Relaxed structures from a DFT study of these cases:
- trimethylaluminium adsorbed on a full inhibitor layer of acetic acid (bound by AcOH → C2H3O2* + ½ H2; 7.4 per nm²) on bare W(110)
- the reaction [C2H3O2]* + AlMe3 → Me* + [C2H3O2]AlMe2* (AlMe3 = trimethylaluminium) at a full inhibitor layer of acetic acid (bound by AcOH → C2H3O2* + ½ H2; 7.4 per nm²) on bare W(110)
- the reaction AlMe3 → C3H8Al* + H* (by C-H scission; AlMe3 = trimethylaluminium) at a full inhibitor layer of acetic acid (bound by AcOH → C2H3O2* + ½ H2; 7.4 per nm²) on bare W(110)
- the reaction AlMe3 → AlMe2* + Me* (AlMe3 = trimethylaluminium) at a full inhibitor layer of acetic acid (bound by AcOH → C2H3O2* + ½ H2; 7.4 per nm²) on bare W(110)
- trimethylaluminium adsorbed on a full inhibitor layer of acetic acid (bound by AcOH → C2H3O2* + ½ H2; 7.4 per nm²), less one molecule per cell, on bare W(110)
- the reaction AlMe3 → C3H8Al* + H* (by C-H scission; AlMe3 = trimethylaluminium) at a full inhibitor layer of acetic acid (bound by AcOH → C2H3O2* + ½ H2; 7.4 per nm²), less one molecule per cell, on bare W(110)
- the reaction AlMe3 → AlMe2* + Me* (AlMe3 = trimethylaluminium) at a full inhibitor layer of acetic acid (bound by AcOH → C2H3O2* + ½ H2; 7.4 per nm²), less one molecule per cell, on bare W(110)
- the reaction [C2H3O2]* + AlMe3 → Me* + [C2H3O2]AlMe2* (AlMe3 = trimethylaluminium) at a full inhibitor layer of acetic acid (bound by AcOH → C2H3O2* + ½ H2; 7.4 per nm²), less one molecule per cell, on bare W(110)

They can include metastable forms and reference structures, such as a clean host or a free molecule. Learned potentials proposed many of the starting structures, and made any amorphous part.

A slab (AlC23H39O20W84), relaxed in r2SCAN+rVV10 with the first 42 atoms held:
167
Lattice="12.9382 0 0 -5.9863 11.47 0 0 0 27.5" pbc="T T F"
W 3.862 0.273 6
W 11.586 0.819 6
W 6.373 1.365 6
W 1.159 1.912 6
W 8.883 2.458 6
W 3.669 3.004 6
W -1.545 3.55 6
W 6.179 4.096 6
W 0.965 4.643 6
W 8.69 5.189 6
W 3.476 5.735 6
W -1.738 6.281 6
W 5.986 6.827 6
W 0.772 7.374 6
W 8.497 7.92 6
W 3.283 8.466 6
W -1.931 9.012 6
W 5.793 9.558 6
W 0.579 10.104 6
W -4.635 10.651 6
W 3.09 11.197 6
W 0 0 8.235
W 7.724 0.546 8.235
W 2.51 1.092 8.235
W 10.235 1.639 8.235
W 5.021 2.185 8.235
W -0.193 2.731 8.235
W 7.531 3.277 8.235
W 2.317 3.823 8.235
W 10.042 4.37 8.235
W 4.828 4.916 8.235
W -0.386 5.462 8.235
W 7.338 6.008 8.235
W 2.124 6.554 8.235
W -3.09 7.101 8.235
W 4.635 7.647 8.235
W -0.579 8.193 8.235
W 7.145 8.739 8.235
W 1.931 9.285 8.235
W -3.283 9.832 8.235
W 4.441 10.378 8.235
W -0.772 10.924 8.235
W -1.931 9.008 10.443
W 3.088 11.2 10.444
W 3.851 0.278 10.471
W 11.591 0.817 10.462
W 6.363 1.366 10.482
W 1.16 1.911 10.469
W 8.885 2.459 10.455
W 3.66 3.002 10.48
W -1.545 3.553 10.463
W 6.171 4.094 10.474
W 0.976 4.635 10.476
W 8.683 5.193 10.461
W 3.483 5.737 10.467
W -1.727 6.28 10.462
W 5.984 6.834 10.463
W 0.778 7.365 10.475
W 8.498 7.915 10.458
W 3.282 8.464 10.457
W 5.798 9.565 10.474
W 0.574 10.109 10.454
W -4.63 10.653 10.466
W 7.524 3.279 12.646
W 1.956 9.275 12.63
W 12.911 0.023 12.67
W 7.727 0.525 12.669
W 2.527 1.081 12.711
W 10.208 1.658 12.652
W 5.026 2.165 12.702
W -0.173 2.74 12.663
W 2.307 3.822 12.677
W 10.052 4.366 12.658
W 4.818 4.94 12.667
W -0.393 5.474 12.679
W 7.344 5.986 12.672
W 2.138 6.554 12.683
W -3.105 7.104 12.657
W 4.664 7.659 12.662
W -0.591 8.188 12.661
W 7.147 8.753 12.66
W -3.285 9.814 12.661
W 4.43 10.405 12.662
W -0.756 10.893 12.66
H 4.392 4.091 14.509
O 10.192 1.899 14.722
O -0.055 2.904 14.74
O 7.401 3.145 14.7
O 10.006 4.119 14.749
O -3.297 6.936 14.73
O 4.88 7.847 14.731
O -0.645 7.949 14.732
O 1.988 9.096 14.676
O -3.306 9.986 14.699
O 4.603 10.613 14.735
O -0.534 10.898 14.715
O 6.667 11.455 14.748
O 7.511 0.29 14.754
O 2.412 0.726 14.792
O 5.384 2.215 14.792
O -0.443 5.73 14.759
O 7.604 6.03 14.76
O 2.21 6.888 14.785
O 6.953 8.656 14.759
H 4.124 5.855 15.014
O 1.951 3.791 15.164
C 10.03 2.996 15.333
C 4.591 4.905 15.252
C 8.645 6.456 15.343
C -0.602 6.843 15.344
C 2.214 8.036 15.325
C 5.925 8.208 15.347
C -3.538 11.054 15.34
C 5.599 11.113 15.336
C 0.523 11.231 15.328
C 6.424 2.675 15.352
C 0.791 3.361 15.535
H 5.647 5.019 15.477
Al 3.305 4.109 16.546
H 3.874 1.541 16.792
C 6.563 2.696 16.838
C 9.843 2.953 16.817
C 8.721 6.388 16.835
C -0.729 6.845 16.833
C 5.923 8.071 16.837
C 2.526 8.2 16.773
C -3.8 10.883 16.801
C 0.545 10.963 16.798
C 5.516 11.332 16.814
H 2.948 9.192 16.918
H -4.296 9.923 16.942
H 0.294 9.913 16.948
H 11.652 0.923 17.009
C 0.362 3.443 16.966
H -0.478 4.134 16.991
H 9.584 1.944 17.13
H 7.416 2.084 17.119
H 9.057 3.643 17.104
H 9.507 5.686 17.109
H -1.495 6.131 17.131
H 5.714 7.029 17.091
H 3.213 7.427 17.095
H 1.58 0.225 17.188
H 6.772 3.72 17.156
H 9.002 7.363 17.237
H -0.997 7.836 17.194
H 4.543 11.03 17.195
H 1.519 11.181 17.231
H 5.76 0.086 17.293
H 5.676 2.338 17.335
H 0.016 2.462 17.292
H 10.755 3.252 17.331
H 7.781 6.055 17.265
H 0.207 6.517 17.286
H 6.874 8.377 17.262
H 5.121 8.669 17.266
H 6.308 10.789 17.328
C 3.46 2.335 17.412
H 1.626 8.124 17.385
H -2.856 10.87 17.35
H 1.126 3.802 17.644
H 2.466 2.014 17.73
C 2.854 5.258 18.125
H 2.002 5.936 18.092
H 4.038 2.41 18.341
H 3.72 5.868 18.413
H 2.681 4.579 18.969

A slab (AlC23H39O20W84), relaxed in r2SCAN+rVV10 with the first 42 atoms held:
167
Lattice="12.9382 0 0 -5.9863 11.47 0 0 0 27.5" pbc="T T F"
W 3.862 0.273 6
W 11.586 0.819 6
W 6.373 1.365 6
W 1.159 1.912 6
W 8.883 2.458 6
W 3.669 3.004 6
W -1.545 3.55 6
W 6.179 4.096 6
W 0.965 4.643 6
W 8.69 5.189 6
W 3.476 5.735 6
W -1.738 6.281 6
W 5.986 6.827 6
W 0.772 7.374 6
W 8.497 7.92 6
W 3.283 8.466 6
W -1.931 9.012 6
W 5.793 9.558 6
W 0.579 10.104 6
W -4.635 10.651 6
W 3.09 11.197 6
W 0 0 8.235
W 7.724 0.546 8.235
W 2.51 1.092 8.235
W 10.235 1.639 8.235
W 5.021 2.185 8.235
W -0.193 2.731 8.235
W 7.531 3.277 8.235
W 2.317 3.823 8.235
W 10.042 4.37 8.235
W 4.828 4.916 8.235
W -0.386 5.462 8.235
W 7.338 6.008 8.235
W 2.124 6.554 8.235
W -3.09 7.101 8.235
W 4.635 7.647 8.235
W -0.579 8.193 8.235
W 7.145 8.739 8.235
W 1.931 9.285 8.235
W -3.283 9.832 8.235
W 4.441 10.378 8.235
W -0.772 10.924 8.235
W 8.897 2.449 10.446
W 3.093 11.191 10.448
W 3.856 0.291 10.472
W 11.606 0.809 10.472
W 6.371 1.363 10.477
W 1.168 1.917 10.493
W 3.67 3.001 10.466
W -1.539 3.545 10.458
W 6.177 4.089 10.453
W 0.97 4.638 10.468
W 8.687 5.193 10.451
W 3.476 5.733 10.464
W -1.736 6.285 10.459
W 5.978 6.832 10.466
W 0.766 7.377 10.471
W 8.494 7.909 10.451
W 3.279 8.465 10.461
W -1.945 9.024 10.462
W 5.793 9.554 10.46
W 0.571 10.114 10.46
W -4.633 10.654 10.493
W 7.553 3.26 12.614
W 10.059 4.348 12.639
W -3.293 9.83 12.633
W 4.445 10.365 12.645
W 7.749 0.523 12.665
W 2.535 1.116 12.741
W 10.24 1.642 12.653
W 5.041 2.194 12.696
W -0.182 2.734 12.68
W 2.29 3.869 12.693
W 4.809 4.911 12.657
W -0.431 5.492 12.657
W 7.368 5.965 12.652
W 2.083 6.575 12.661
W -3.122 7.099 12.66
W 4.644 7.635 12.68
W -0.613 8.213 12.659
W 7.126 8.712 12.706
W 1.948 9.279 12.656
W -0.754 10.921 12.678
W 6.954 11.458 12.689
H -2.686 10.163 14.619
O 10.281 1.904 14.736
O 7.473 3.161 14.657
O 10.066 4.12 14.716
O 4.845 5.113 14.737
O -0.53 5.758 14.737
O 7.656 5.829 14.736
O -3.309 6.854 14.737
O -0.703 7.977 14.729
O 1.953 9.057 14.725
O 4.528 10.633 14.708
O -0.474 10.994 14.728
O 7.584 0.341 14.76
O 2.587 1.245 14.824
O 5.395 2.397 14.785
O -0.027 2.99 14.757
O 1.974 3.966 14.756
O 2.024 6.83 14.761
O 4.562 7.319 14.755
C 6.938 8.54 14.867
O 6.631 11.322 15.042
H 6.753 7.551 15.245
C 6.443 2.861 15.321
C 10.201 3.022 15.325
C 0.915 3.601 15.348
C 4.732 6.215 15.347
C 8.647 6.333 15.34
C -0.701 6.862 15.329
C 2.037 7.956 15.34
H 7.926 8.8 15.257
H 6.145 9.123 15.314
C 0.584 11.32 15.337
C 5.412 11.071 15.462
C -3.157 9.922 15.605
H -3.029 8.849 15.736
C 2.476 1.432 16.056
H 3.726 3.158 16.228
H -2.403 10.406 16.242
Al -4.899 10.634 16.189
O 1.6 0.818 16.765
C 3.421 2.296 16.813
C 10.281 3.035 16.819
C 6.577 3.081 16.8
C 0.745 3.904 16.803
C 4.83 6.176 16.84
C 8.609 6.381 16.837
C -0.917 6.865 16.811
C 2.185 8.027 16.828
C 0.591 11.108 16.819
H 10.025 0.257 16.89
H 7.202 3.96 16.944
H -0.219 4.382 16.941
C 5.031 11.281 16.89
H 4.301 1.676 16.991
H 0.105 10.157 17.033
H 11.173 2.501 17.137
H 1.54 4.562 17.148
H 5.734 5.635 17.114
H -1.646 6.101 17.069
H -1.274 7.842 17.132
H 3.073 8.621 17.054
H 7.1 2.233 17.247
H 9.414 2.525 17.243
H 10.32 4.054 17.192
H 3.986 5.613 17.246
H 7.612 6.669 17.166
H -3.613 7.102 17.22
H 1.605 11.123 17.214
H 5.983 0.41 17.312
H 5.627 3.213 17.302
H 8.832 5.397 17.253
H 0.009 6.626 17.333
H 2.278 7.039 17.266
H 4.853 7.175 17.265
H 1.333 8.543 17.265
H 11.728 0.436 17.423
H 0.747 2.981 17.384
H 4.978 10.315 17.396
H 2.992 2.566 17.775
H 6.761 8.979 17.816
C 7.504 9.777 17.893
H -4.522 9.307 18.283
H 7.168 10.474 18.666

A slab (AlC23H39O20W84), relaxed in r2SCAN+rVV10 with the first 42 atoms held:
167
Lattice="12.9382 0 0 -5.9863 11.47 0 0 0 27.5" pbc="T T F"
W 3.862 0.273 6
W 11.586 0.819 6
W 6.373 1.365 6
W 1.159 1.912 6
W 8.883 2.458 6
W 3.669 3.004 6
W -1.545 3.55 6
W 6.179 4.096 6
W 0.965 4.643 6
W 8.69 5.189 6
W 3.476 5.735 6
W -1.738 6.281 6
W 5.986 6.827 6
W 0.772 7.374 6
W 8.497 7.92 6
W 3.283 8.466 6
W -1.931 9.012 6
W 5.793 9.558 6
W 0.579 10.104 6
W -4.635 10.651 6
W 3.09 11.197 6
W 0 0 8.235
W 7.724 0.546 8.235
W 2.51 1.092 8.235
W 10.235 1.639 8.235
W 5.021 2.185 8.235
W -0.193 2.731 8.235
W 7.531 3.277 8.235
W 2.317 3.823 8.235
W 10.042 4.37 8.235
W 4.828 4.916 8.235
W -0.386 5.462 8.235
W 7.338 6.008 8.235
W 2.124 6.554 8.235
W -3.09 7.101 8.235
W 4.635 7.647 8.235
W -0.579 8.193 8.235
W 7.145 8.739 8.235
W 1.931 9.285 8.235
W -3.283 9.832 8.235
W 4.441 10.378 8.235
W -0.772 10.924 8.235
W 8.897 2.449 10.446
W 3.094 11.192 10.448
W 3.854 0.29 10.474
W 11.606 0.808 10.473
W 6.37 1.364 10.478
W 1.168 1.918 10.492
W 3.67 3.002 10.466
W -1.54 3.545 10.457
W 6.177 4.088 10.452
W 0.969 4.64 10.468
W 8.686 5.192 10.451
W 3.476 5.733 10.464
W -1.736 6.285 10.458
W 5.978 6.832 10.466
W 0.766 7.377 10.471
W 8.495 7.91 10.453
W 3.279 8.464 10.461
W -1.946 9.023 10.462
W 5.794 9.554 10.46
W 0.571 10.115 10.46
W -4.633 10.653 10.495
W 7.553 3.259 12.614
W 10.059 4.348 12.639
W -3.292 9.829 12.647
W 4.445 10.363 12.647
W 7.75 0.525 12.667
W 2.534 1.123 12.736
W 10.241 1.64 12.654
W 5.042 2.198 12.696
W -0.182 2.736 12.68
W 2.289 3.874 12.693
W 4.808 4.911 12.657
W -0.432 5.492 12.657
W 7.367 5.963 12.653
W 2.081 6.574 12.661
W -3.123 7.094 12.657
W 4.641 7.638 12.68
W -0.615 8.211 12.66
W 7.125 8.71 12.71
W 1.947 9.28 12.655
W -0.75 10.921 12.675
W 6.955 11.459 12.688
H -2.802 10.461 14.539
O 10.282 1.9 14.735
O 7.474 3.163 14.658
O 10.065 4.115 14.719
O 4.841 5.116 14.738
O -0.534 5.756 14.738
O 7.654 5.826 14.737
O -3.308 6.845 14.737
O -0.708 7.975 14.73
O 1.948 9.058 14.724
O 4.529 10.634 14.709
O -0.473 10.993 14.728
O 7.584 0.342 14.762
O 2.596 1.281 14.821
O 5.395 2.401 14.787
O -0.027 2.988 14.757
O 1.968 3.974 14.756
O 2.015 6.831 14.761
O 4.548 7.321 14.753
C 6.924 8.529 14.874
O 6.632 11.319 15.051
H 6.73 7.538 15.242
C 6.442 2.867 15.322
C 10.201 3.016 15.326
C 0.911 3.603 15.348
C 4.721 6.218 15.346
C 8.643 6.33 15.341
C -0.71 6.86 15.33
C 2.027 7.956 15.34
H 7.905 8.78 15.283
H 6.13 9.112 15.319
C 0.582 11.323 15.338
H -3.06 8.874 15.367
C -3.19 9.95 15.465
C 5.413 11.065 15.467
C 2.493 1.443 16.056
H -2.38 10.28 16.13
H 3.723 3.181 16.239
Al -4.893 10.635 16.182
O 1.631 0.807 16.764
C 3.426 2.315 16.821
C 10.276 3.022 16.82
C 6.573 3.098 16.8
C 0.739 3.902 16.804
C 4.814 6.181 16.839
C 8.608 6.393 16.837
C -0.939 6.862 16.81
C 2.166 8.027 16.829
C 0.586 11.113 16.821
H 10.023 0.226 16.905
H 7.237 3.947 16.942
H -0.227 4.376 16.942
C 5.032 11.256 16.898
H 4.311 1.706 17.004
H 0.11 10.157 17.034
H 11.163 2.479 17.138
H 5.719 5.645 17.118
H -1.669 6.095 17.061
H -1.305 7.838 17.125
H 3.046 8.629 17.062
H 9.403 2.517 17.237
H 10.323 4.038 17.2
H 1.532 4.561 17.153
H 3.971 5.615 17.243
H 7.597 6.611 17.172
H -3.663 7.169 17.202
H 1.597 11.139 17.223
H 5.966 0.408 17.308
H 7.046 2.231 17.266
H 5.623 3.282 17.288
H 8.908 5.434 17.264
H -0.018 6.628 17.342
H 2.265 7.039 17.266
H 4.831 7.181 17.264
H 1.306 8.533 17.261
H 11.726 0.408 17.439
H 0.743 2.977 17.382
H 4.985 10.284 17.392
H 2.988 2.578 17.781
H 6.801 8.975 17.831
C 7.54 9.779 17.893
H -4.478 9.319 18.277
H 7.209 10.481 18.664

A slab (AlC23H39O20W84), relaxed in r2SCAN+rVV10 with the first 42 atoms held:
167
Lattice="12.9382 0 0 -5.9863 11.47 0 0 0 27.5" pbc="T T F"
W 3.862 0.273 6
W 11.586 0.819 6
W 6.373 1.365 6
W 1.159 1.912 6
W 8.883 2.458 6
W 3.669 3.004 6
W -1.545 3.55 6
W 6.179 4.096 6
W 0.965 4.643 6
W 8.69 5.189 6
W 3.476 5.735 6
W -1.738 6.281 6
W 5.986 6.827 6
W 0.772 7.374 6
W 8.497 7.92 6
W 3.283 8.466 6
W -1.931 9.012 6
W 5.793 9.558 6
W 0.579 10.104 6
W -4.635 10.651 6
W 3.09 11.197 6
W 0 0 8.235
W 7.724 0.546 8.235
W 2.51 1.092 8.235
W 10.235 1.639 8.235
W 5.021 2.185 8.235
W -0.193 2.731 8.235
W 7.531 3.277 8.235
W 2.317 3.823 8.235
W 10.042 4.37 8.235
W 4.828 4.916 8.235
W -0.386 5.462 8.235
W 7.338 6.008 8.235
W 2.124 6.554 8.235
W -3.09 7.101 8.235
W 4.635 7.647 8.235
W -0.579 8.193 8.235
W 7.145 8.739 8.235
W 1.931 9.285 8.235
W -3.283 9.832 8.235
W 4.441 10.378 8.235
W -0.772 10.924 8.235
W -1.933 9.009 10.441
W 3.088 11.2 10.443
W 3.85 0.28 10.474
W 11.593 0.813 10.459
W 6.368 1.372 10.478
W 1.163 1.912 10.475
W 8.891 2.458 10.451
W 3.67 3.016 10.493
W -1.541 3.554 10.46
W 6.177 4.093 10.466
W 0.982 4.641 10.477
W 8.684 5.192 10.46
W 3.478 5.737 10.47
W -1.726 6.28 10.456
W 5.976 6.82 10.471
W 0.775 7.371 10.472
W 8.497 7.913 10.457
W 3.281 8.465 10.456
W 5.796 9.562 10.471
W 0.57 10.114 10.45
W -4.634 10.646 10.455
W -0.186 2.735 12.65
W 7.54 3.282 12.646
W 1.947 9.288 12.622
W 12.912 0.017 12.669
W 7.721 0.537 12.662
W 2.498 1.033 12.698
W 10.209 1.651 12.652
W 5.084 2.19 12.712
W 2.295 3.878 12.716
W 10.066 4.365 12.652
W -0.386 5.481 12.668
W 7.348 5.98 12.673
W 2.132 6.567 12.69
W -3.098 7.097 12.657
W 4.653 7.663 12.659
W -0.596 8.189 12.662
W 7.146 8.755 12.655
W -3.291 9.808 12.657
W 4.42 10.406 12.663
W -0.766 10.889 12.655
W 4.809 4.945 12.813
H 3.363 2.471 13.56
O 7.506 0.301 14.746
O 10.19 1.906 14.719
O -0.091 2.894 14.736
O 7.468 3.161 14.7
O 10.037 4.127 14.737
O -3.28 6.938 14.723
O -0.644 7.947 14.73
O 4.869 7.909 14.722
O 6.96 8.662 14.75
O 1.983 9.117 14.666
O -3.317 9.926 14.698
O 4.584 10.632 14.73
O -0.539 10.91 14.71
O 6.652 11.456 14.741
O 2.348 0.654 14.799
O 5.457 2.231 14.796
O -0.434 5.728 14.751
O 7.621 6.042 14.759
O 2.213 6.912 14.791
C 4.656 4.943 14.919
O 1.905 3.829 15.035
H 4.299 5.953 15.154
C 10.056 3.007 15.327
H 5.682 4.877 15.308
C 8.661 6.466 15.34
C -0.589 6.84 15.34
C 2.212 8.062 15.324
C 5.922 8.238 15.339
C -3.572 10.988 15.344
C 5.583 11.125 15.332
C 0.517 11.248 15.321
C 6.484 2.707 15.355
C 0.78 3.377 15.484
Al 3.436 4.06 16.215
H 3.988 1.471 16.541
C 6.612 2.763 16.844
C 9.903 2.979 16.815
C 8.74 6.405 16.832
C -0.693 6.84 16.831
C 5.926 8.079 16.825
C 2.518 8.247 16.772
C -3.81 10.808 16.81
C 0.534 11.002 16.795
C 5.508 11.345 16.81
C 0.45 3.463 16.938
H 2.923 9.248 16.905
H 11.694 0.926 17.011
H -0.374 4.169 17.024
H -4.263 9.83 16.961
H 0.269 9.959 16.964
H 9.662 1.973 17.148
H 7.439 2.125 17.149
C 3.502 2.272 17.094
H 9.116 3.664 17.111
H 6.857 3.787 17.132
H 9.522 5.7 17.107
H -1.464 6.136 17.141
H 5.739 7.027 17.052
H 3.217 7.492 17.105
H 1.544 0.126 17.206
H 9.029 7.381 17.226
H -0.941 7.834 17.197
H 4.523 11.082 17.189
H 1.51 11.215 17.225
H 5.756 0.146 17.277
H 2.475 1.951 17.274
H 0.108 2.487 17.284
H 5.707 2.452 17.341
H 10.825 3.298 17.299
H 7.799 6.082 17.266
H 0.248 6.499 17.268
H 6.873 8.392 17.253
H 5.114 8.652 17.268
H -2.856 10.84 17.342
H 6.274 10.762 17.32
H 1.616 8.161 17.38
H 1.272 3.804 17.555
C 3.081 5.193 17.844
H 2.213 5.854 17.848
H 3.951 2.352 18.092
H 3.948 5.822 18.085
H 2.962 4.521 18.702

A slab (AlC23H39O20W84), relaxed in r2SCAN+rVV10 with the first 42 atoms held:
167
Lattice="12.9382 0 0 -5.9863 11.47 0 0 0 27.5" pbc="T T F"
W 3.862 0.273 6
W 11.586 0.819 6
W 6.373 1.365 6
W 1.159 1.912 6
W 8.883 2.458 6
W 3.669 3.004 6
W -1.545 3.55 6
W 6.179 4.096 6
W 0.965 4.643 6
W 8.69 5.189 6
W 3.476 5.735 6
W -1.738 6.281 6
W 5.986 6.827 6
W 0.772 7.374 6
W 8.497 7.92 6
W 3.283 8.466 6
W -1.931 9.012 6
W 5.793 9.558 6
W 0.579 10.104 6
W -4.635 10.651 6
W 3.09 11.197 6
W 0 0 8.235
W 7.724 0.546 8.235
W 2.51 1.092 8.235
W 10.235 1.639 8.235
W 5.021 2.185 8.235
W -0.193 2.731 8.235
W 7.531 3.277 8.235
W 2.317 3.823 8.235
W 10.042 4.37 8.235
W 4.828 4.916 8.235
W -0.386 5.462 8.235
W 7.338 6.008 8.235
W 2.124 6.554 8.235
W -3.09 7.101 8.235
W 4.635 7.647 8.235
W -0.579 8.193 8.235
W 7.145 8.739 8.235
W 1.931 9.285 8.235
W -3.283 9.832 8.235
W 4.441 10.378 8.235
W -0.772 10.924 8.235
W 3.86 0.274 10.471
W 11.589 0.813 10.466
W 6.372 1.367 10.485
W 1.158 1.916 10.468
W 8.884 2.458 10.461
W 3.674 3.011 10.475
W -1.556 3.553 10.459
W 6.17 4.094 10.486
W 0.968 4.64 10.471
W 8.674 5.196 10.467
W 3.468 5.714 10.465
W -1.735 6.287 10.464
W 5.968 6.81 10.454
W 0.774 7.365 10.478
W 8.495 7.924 10.463
W 3.285 8.458 10.461
W -1.928 9.013 10.452
W 5.811 9.574 10.455
W 0.58 10.106 10.461
W -4.617 10.669 10.454
W 3.096 11.194 10.454
W 4.66 7.653 12.548
W 7.144 8.749 12.549
W -0.202 2.723 12.644
W 1.962 9.264 12.644
W 7.739 0.531 12.679
W 2.532 1.079 12.681
W 10.206 1.645 12.671
W 5.027 2.188 12.7
W 7.522 3.288 12.666
W 2.3 3.837 12.704
W 10.039 4.365 12.655
W -0.397 5.475 12.671
W 7.334 6.019 12.695
W 2.145 6.545 12.687
W -3.102 7.122 12.667
W -0.584 8.184 12.685
W -3.296 9.828 12.687
W 4.456 10.37 12.692
W -0.749 10.893 12.659
W 6.94 11.465 12.682
W 4.815 4.951 12.762
O 10.211 1.909 14.741
O -0.083 2.811 14.708
O 7.368 3.163 14.724
O 10.017 4.128 14.724
O -0.397 5.693 14.743
O 7.604 6.198 14.749
O -3.251 6.968 14.725
O 2.015 9.078 14.696
O -0.532 10.917 14.719
O 7.514 0.295 14.757
O 2.527 0.82 14.758
O 5.32 2.293 14.778
O 1.968 3.654 14.752
O 4.891 5.177 14.811
O 2.379 6.887 14.783
O -0.604 7.91 14.757
O -3.288 10.067 14.755
O 4.629 10.535 14.758
O 6.717 11.309 14.759
C 10.105 3.022 15.336
C 0.942 3.202 15.338
C 8.653 6.576 15.347
C 2.327 8.031 15.336
C 0.534 11.227 15.332
C 6.372 2.704 15.357
C -0.546 6.795 15.353
C 5.646 10.985 15.362
C -3.35 11.178 15.36
C 4.761 5.241 16.067
H 3.763 3.353 16.182
C 6.493 2.656 16.842
C 0.905 3.109 16.83
C 10.083 3.057 16.829
C 3.866 4.266 16.756
H 2.891 4.752 16.802
O 5.327 6.139 16.766
C 8.681 6.598 16.834
C -0.628 6.753 16.844
C 2.704 8.188 16.769
C 0.588 10.901 16.789
C 5.606 11.098 16.846
H 3.084 9.194 16.928
H 0.417 9.83 16.891
C -3.311 11.177 16.853
H 3.456 7.456 17.04
H 7.373 2.068 17.102
H 0.033 2.539 17.136
H -1.32 5.968 17.144
H 12.157 0.5 17.171
H 3.211 0.585 17.213
H 10.089 2.054 17.246
H 1.809 2.636 17.207
H 9.197 3.595 17.166
H 10.956 3.607 17.187
H 6.655 3.662 17.232
H 9.455 5.919 17.191
H 7.72 6.307 17.24
H 8.943 7.601 17.176
H -0.954 7.71 17.245
H -2.842 10.266 17.217
H -4.334 11.222 17.237
H 1.55 11.166 17.221
H 4.577 11.158 17.192
H 5.611 2.228 17.308
H 0.846 4.108 17.271
H 0.35 6.495 17.258
H 6.062 10.211 17.292
H -0.217 11.409 17.32
H 1.844 8.038 17.424
H 4.198 4.087 17.777
H 6.821 8.437 18.157
H 2.68 6.081 18.714
Al 5.349 6.33 18.679
C 6.065 8.164 18.901
H 5.273 8.918 18.861
H 7.548 4.824 19.006
C 6.547 4.93 19.437
C 3.508 6.118 19.429
H 6.108 3.927 19.482
H 6.54 8.271 19.883
H 3.437 5.199 20.024
H 3.284 6.945 20.113
H 6.707 5.227 20.483
